Relaxed structures from a DFT study of trisilylamine adsorbed on bare Rh(111)

They can include metastable forms and reference structures, such as a clean host or a free molecule. Learned potentials proposed many of the starting structures, and made any amorphous part.

A slab (H9NRh64Si3), relaxed in r2SCAN+rVV10 with the first 32 atoms held:
77
Lattice="10.7142 0 0 -5.3571 9.2788 0 0 0 27" pbc="T T F"
Rh 0 1.546 5
Rh 2.679 1.546 5
Rh 5.357 1.546 5
Rh 8.036 1.546 5
Rh -1.339 3.866 5
Rh 1.339 3.866 5
Rh 4.018 3.866 5
Rh 6.696 3.866 5
Rh -2.679 6.186 5
Rh 0 6.186 5
Rh 2.679 6.186 5
Rh 5.357 6.186 5
Rh -4.018 8.506 5
Rh -1.339 8.506 5
Rh 1.339 8.506 5
Rh 4.018 8.506 5
Rh 1.339 0.773 7.187
Rh 4.018 0.773 7.187
Rh 6.696 0.773 7.187
Rh 9.375 0.773 7.187
Rh 0 3.093 7.187
Rh 2.679 3.093 7.187
Rh 5.357 3.093 7.187
Rh 8.036 3.093 7.187
Rh -1.339 5.413 7.187
Rh 1.339 5.413 7.187
Rh 4.018 5.413 7.187
Rh 6.696 5.413 7.187
Rh -2.679 7.732 7.187
Rh 0 7.732 7.187
Rh 2.679 7.732 7.187
Rh 5.357 7.732 7.187
Rh 2.672 0.003 9.337
Rh 5.356 0 9.343
Rh 8.038 0.002 9.337
Rh -1.339 2.322 9.348
Rh 4.012 2.323 9.337
Rh 6.698 2.327 9.337
Rh -0.002 4.637 9.348
Rh 2.68 4.643 9.349
Rh 5.354 4.634 9.346
Rh 8.031 4.642 9.344
Rh -4.015 6.964 9.346
Rh -1.345 6.954 9.337
Rh 1.339 6.956 9.337
Rh 4.012 6.962 9.343
Rh 5.354 9.276 9.349
Rh 1.334 2.322 9.351
Rh 2.698 1.535 11.537
Rh 5.35 1.525 11.481
Rh 7.997 1.541 11.543
Rh -0.012 1.573 11.547
Rh -1.332 3.862 11.545
Rh 1.311 3.863 11.547
Rh -0.014 6.222 11.543
Rh 5.347 6.192 11.489
Rh -1.324 8.522 11.481
Rh 1.3 8.528 11.483
Rh 4.006 3.852 11.61
Rh 6.692 3.857 11.614
Rh -2.673 6.193 11.614
Rh 2.65 6.197 11.603
Rh -4.012 8.522 11.61
Rh 3.994 8.524 11.603
H 1.353 0.756 12.548
H 9.346 0.752 12.549
H 2.701 3.09 12.547
H 1.343 5.449 12.549
H 7.99 3.096 12.557
H -1.365 5.45 12.557
Si 5.343 4.41 13.392
Si -3.826 7.086 13.392
Si 3.792 7.089 13.387
N 5.338 6.197 13.685
H 5.346 3.762 14.734
H -3.264 7.407 14.734
H 3.229 7.415 14.727

A slab (H9NRh64Si3), relaxed in r2SCAN+rVV10 with the first 32 atoms held:
77
Lattice="10.7142 0 0 -5.3571 9.2788 0 0 0 27" pbc="T T F"
Rh 0 1.546 5
Rh 2.679 1.546 5
Rh 5.357 1.546 5
Rh 8.036 1.546 5
Rh -1.339 3.866 5
Rh 1.339 3.866 5
Rh 4.018 3.866 5
Rh 6.696 3.866 5
Rh -2.679 6.186 5
Rh 0 6.186 5
Rh 2.679 6.186 5
Rh 5.357 6.186 5
Rh -4.018 8.506 5
Rh -1.339 8.506 5
Rh 1.339 8.506 5
Rh 4.018 8.506 5
Rh 1.339 0.773 7.187
Rh 4.018 0.773 7.187
Rh 6.696 0.773 7.187
Rh 9.375 0.773 7.187
Rh 0 3.093 7.187
Rh 2.679 3.093 7.187
Rh 5.357 3.093 7.187
Rh 8.036 3.093 7.187
Rh -1.339 5.413 7.187
Rh 1.339 5.413 7.187
Rh 4.018 5.413 7.187
Rh 6.696 5.413 7.187
Rh -2.679 7.732 7.187
Rh 0 7.732 7.187
Rh 2.679 7.732 7.187
Rh 5.357 7.732 7.187
Rh -0.003 0.003 9.344
Rh 8.041 0.008 9.332
Rh 1.339 2.32 9.329
Rh 4.013 2.323 9.338
Rh 6.694 2.324 9.33
Rh 9.373 2.321 9.337
Rh 0.001 4.64 9.342
Rh 5.354 4.644 9.332
Rh -1.348 6.963 9.332
Rh 1.336 6.967 9.341
Rh 4.007 6.96 9.349
Rh 6.684 6.966 9.329
Rh -2.679 9.277 9.338
Rh -2.664 4.651 9.355
Rh 2.663 4.651 9.361
Rh -0.003 9.268 9.353
Rh 0.014 1.549 11.514
Rh 2.662 1.541 11.5
Rh 5.355 1.581 11.484
Rh 8.009 1.576 11.546
Rh 4.064 3.865 11.515
Rh 6.664 3.858 11.486
Rh -0.017 6.203 11.473
Rh 5.337 6.181 11.514
Rh -4.052 8.541 11.514
Rh 4.025 8.506 11.508
Rh -1.351 3.87 11.637
Rh 1.333 3.86 11.615
Rh -2.715 6.195 11.614
Rh 1.336 8.539 11.602
Rh -1.388 8.551 11.65
Rh 2.711 6.212 11.665
H 8.02 0.012 12.523
H -1.336 2.341 12.542
H 2.658 3.074 12.504
H -4.014 6.952 12.537
H 2.935 6.447 13.246
H -1.755 8.654 13.214
Si -1.578 5.324 13.404
Si 1.465 5.283 13.41
Si 0.03 8.033 13.412
N -0.034 6.249 13.673
H 1.927 4.827 14.746
H -2.124 5.022 14.757
H 0.148 8.667 14.751

A slab (H9NRh64Si3), relaxed in rev-vdW-DF2 with the first 32 atoms held:
77
Lattice="10.7806 0 0 -5.3903 9.3363 0 0 0 27.1674" pbc="T T F"
Rh 0 1.556 5.031
Rh 2.696 1.556 5.031
Rh 5.39 1.556 5.031
Rh 8.086 1.556 5.031
Rh -1.347 3.89 5.031
Rh 1.347 3.89 5.031
Rh 4.043 3.89 5.031
Rh 6.737 3.89 5.031
Rh -2.696 6.224 5.031
Rh 0 6.224 5.031
Rh 2.696 6.224 5.031
Rh 5.39 6.224 5.031
Rh -4.043 8.559 5.031
Rh -1.347 8.559 5.031
Rh 1.347 8.559 5.031
Rh 4.043 8.559 5.031
Rh 1.347 0.778 7.232
Rh 4.043 0.778 7.232
Rh 6.737 0.778 7.232
Rh 9.433 0.778 7.232
Rh 0 3.112 7.232
Rh 2.696 3.112 7.232
Rh 5.39 3.112 7.232
Rh 8.086 3.112 7.232
Rh -1.347 5.447 7.232
Rh 1.347 5.447 7.232
Rh 4.043 5.447 7.232
Rh 6.738 5.447 7.232
Rh -2.696 7.78 7.232
Rh 0 7.78 7.232
Rh 2.696 7.78 7.232
Rh 5.39 7.78 7.232
Rh 2.689 0.003 9.398
Rh 5.388 0.001 9.4
Rh 8.087 0.002 9.399
Rh -1.348 2.337 9.409
Rh 1.342 2.337 9.411
Rh 4.037 2.338 9.398
Rh 6.738 2.341 9.398
Rh -0.003 4.667 9.409
Rh 2.696 4.673 9.411
Rh 5.387 4.663 9.402
Rh 8.079 4.672 9.405
Rh -4.04 7.008 9.402
Rh -1.353 6.999 9.398
Rh 1.346 7 9.399
Rh 4.036 7.006 9.4
Rh 5.387 9.333 9.411
Rh 5.38 6.23 11.549
Rh 2.714 1.545 11.608
Rh 5.384 1.534 11.555
Rh -0.011 1.582 11.617
Rh 8.049 1.551 11.615
Rh -1.34 3.885 11.616
Rh 1.32 3.887 11.617
Rh -0.014 6.258 11.615
Rh -1.332 8.575 11.555
Rh 1.308 8.581 11.557
Rh 4.032 3.877 11.677
Rh 6.734 3.882 11.68
Rh -2.69 6.232 11.68
Rh 2.668 6.236 11.67
Rh -4.037 8.574 11.677
Rh 4.019 8.576 11.67
H 1.361 0.759 12.627
H 9.404 0.755 12.629
H 2.719 3.11 12.627
H 8.038 3.115 12.637
H -1.374 5.485 12.637
H 1.353 5.483 12.629
Si 5.377 4.435 13.475
Si -3.848 7.13 13.475
Si 3.815 7.134 13.471
N 5.373 6.234 13.756
H 5.378 3.796 14.832
H -3.294 7.448 14.832
H 3.261 7.454 14.827

A slab (H9NRh64Si3), relaxed in vdW-DF2 with the first 32 atoms held:
77
Lattice="11.1738 0 0 -5.5869 9.6768 0 0 0 28.1583" pbc="T T F"
Rh 0 1.612 5.215
Rh 2.794 1.612 5.215
Rh 5.587 1.612 5.215
Rh 8.381 1.612 5.215
Rh -1.396 4.032 5.215
Rh 1.396 4.032 5.215
Rh 4.19 4.032 5.215
Rh 6.983 4.032 5.215
Rh -2.794 6.451 5.215
Rh 0 6.451 5.215
Rh 2.794 6.451 5.215
Rh 5.587 6.451 5.215
Rh -4.19 8.871 5.215
Rh -1.396 8.871 5.215
Rh 1.396 8.871 5.215
Rh 4.19 8.871 5.215
Rh 1.396 0.806 7.495
Rh 4.19 0.806 7.495
Rh 6.983 0.806 7.495
Rh 9.777 0.806 7.495
Rh 0 3.226 7.495
Rh 2.794 3.226 7.495
Rh 5.587 3.226 7.495
Rh 8.381 3.226 7.495
Rh -1.396 5.645 7.495
Rh 1.396 5.645 7.495
Rh 4.19 5.645 7.495
Rh 6.983 5.645 7.495
Rh -2.794 8.064 7.495
Rh 0 8.064 7.495
Rh 2.794 8.064 7.495
Rh 5.587 8.064 7.495
Rh 2.782 0.004 9.736
Rh 5.583 0.002 9.734
Rh 8.384 0.003 9.738
Rh 4.181 2.427 9.736
Rh 6.983 2.429 9.738
Rh 5.582 4.829 9.736
Rh 8.371 4.843 9.749
Rh -4.184 7.267 9.736
Rh -1.405 7.253 9.738
Rh 1.395 7.253 9.739
Rh 4.178 7.264 9.734
Rh -1.4 2.423 9.753
Rh 1.388 2.424 9.754
Rh -0.005 4.839 9.753
Rh 2.792 4.844 9.756
Rh 5.581 9.675 9.756
Rh 5.576 6.457 11.919
Rh -0.014 1.639 12.049
Rh 2.823 1.596 12.038
Rh 5.578 1.588 11.965
Rh -1.39 4.028 12.045
Rh 1.367 4.031 12.049
Rh -1.38 8.891 11.966
Rh 1.353 8.896 11.964
Rh 8.33 1.601 12.052
Rh 4.189 4.022 12.147
Rh 6.969 4.028 12.15
Rh -2.797 6.466 12.15
Rh -0.015 6.501 12.052
Rh 2.774 6.47 12.136
Rh -4.182 8.876 12.147
Rh 4.164 8.877 12.136
H 1.404 0.806 13.02
H 9.743 0.8 13.024
H 2.797 3.22 13.02
H 8.338 3.224 13.036
H -1.417 5.682 13.035
H 1.385 5.677 13.024
Si 3.991 7.373 13.944
Si 5.573 4.635 13.952
Si -4.021 7.371 13.952
N 5.571 6.46 14.185
H 5.575 4.036 15.316
H -3.502 7.668 15.317
H 3.469 7.674 15.307
